Relaxed structures: Al0.1875Ga0.8125As/In0.25Al0.75P on GaAs(001)

Each layer is strained to the substrate's lattice, and an alloy is one quasirandom cell.

A superlattice of the two layers (Al21As24Ga20In7P24), relaxed in r2SCAN:
96
Lattice="7.9917 0 0 0 7.9917 0 0 0 33.3837" pbc="T T T"
Ga 4.038 0.004 0.746
Al 7.959 0.004 0.718
Ga 7.952 3.993 0.738
Ga 4.035 3.993 0.775
As 1.995 0.003 2.102
As 1.991 3.993 2.12
As 6.007 0.002 2.184
As 6.002 3.995 2.204
Ga 1.998 1.994 3.535
Ga 1.998 5.998 3.53
Ga 5.997 1.994 3.593
Ga 5.997 5.999 3.59
As 0.016 1.996 4.979
As 3.984 1.998 4.974
As 0.017 5.996 4.976
As 3.983 5.994 4.971
Al 0.008 -0.001 6.38
Ga 3.99 0 6.386
Al 0.009 3.996 6.38
Ga 3.99 3.996 6.386
As 1.994 0 7.797
As 5.999 0 7.786
As 1.997 3.996 7.8
As 5.997 3.996 7.79
Ga 2 1.996 9.208
Ga 5.994 1.996 9.206
Ga 1.999 5.996 9.208
Ga 5.994 5.996 9.206
As 0.003 1.993 10.624
As 3.994 1.988 10.612
As 0.003 5.999 10.623
As 3.994 6.004 10.612
Al 0.008 -0.001 12.042
Ga 3.992 -0.001 12.042
Ga 0.007 3.997 12.028
Ga 3.992 3.996 11.995
As 2.021 3.997 13.43
As 5.974 3.997 13.4
As 5.995 7.991 13.439
As 2.001 7.99 13.469
Ga 5.972 2.015 14.823
Ga 5.973 5.977 14.826
Ga 2.026 2.015 14.865
Ga 2.026 5.977 14.872
As 7.973 2.099 16.2
As 7.971 5.893 16.208
As 4.023 1.999 16.297
As 4.025 5.993 16.305
Al 4.037 0.004 17.723
In 7.944 0.004 17.702
Al 4.031 3.992 17.719
Al 7.951 3.992 17.718
P 1.993 3.993 18.94
P 2.091 0.003 19.023
P 5.99 3.986 19.121
P 5.895 0.01 19.204
In 2.009 2.017 20.51
Al 5.976 2.011 20.515
In 2.01 5.975 20.502
Al 5.977 5.981 20.474
P 7.891 1.998 21.929
P 4.111 5.983 21.915
P 7.874 5.994 21.89
P 4.092 2.006 21.954
Al 4.038 4.012 23.222
Al 7.939 4.013 23.217
Al 4.041 7.973 23.226
Al 7.942 7.974 23.221
P 2.002 4.094 24.445
P 1.995 7.893 24.469
P 5.978 3.996 24.581
P 5.992 7.99 24.605
In 2.017 2.011 25.897
Al 5.977 2.012 25.9
Al 2.013 5.979 25.884
Al 5.979 5.979 25.898
P 7.981 5.896 27.169
P 4.11 1.996 27.345
P 7.88 2.094 27.263
P 4.009 5.994 27.252
Al 4.04 4.015 28.615
Al 7.939 4.018 28.615
Al 4.047 7.971 28.623
In 7.931 7.967 28.628
P 1.994 4 29.82
P 2.097 7.989 29.918
P 5.986 4.018 30.032
P 5.885 7.975 30.132
In 2.017 2.026 31.388
Al 5.973 2.022 31.393
In 2.018 5.967 31.397
Al 5.974 5.974 31.425
P 4.096 2.019 32.834
P 7.891 2.003 32.793
P 4.091 5.974 32.85
P 7.898 5.99 32.809
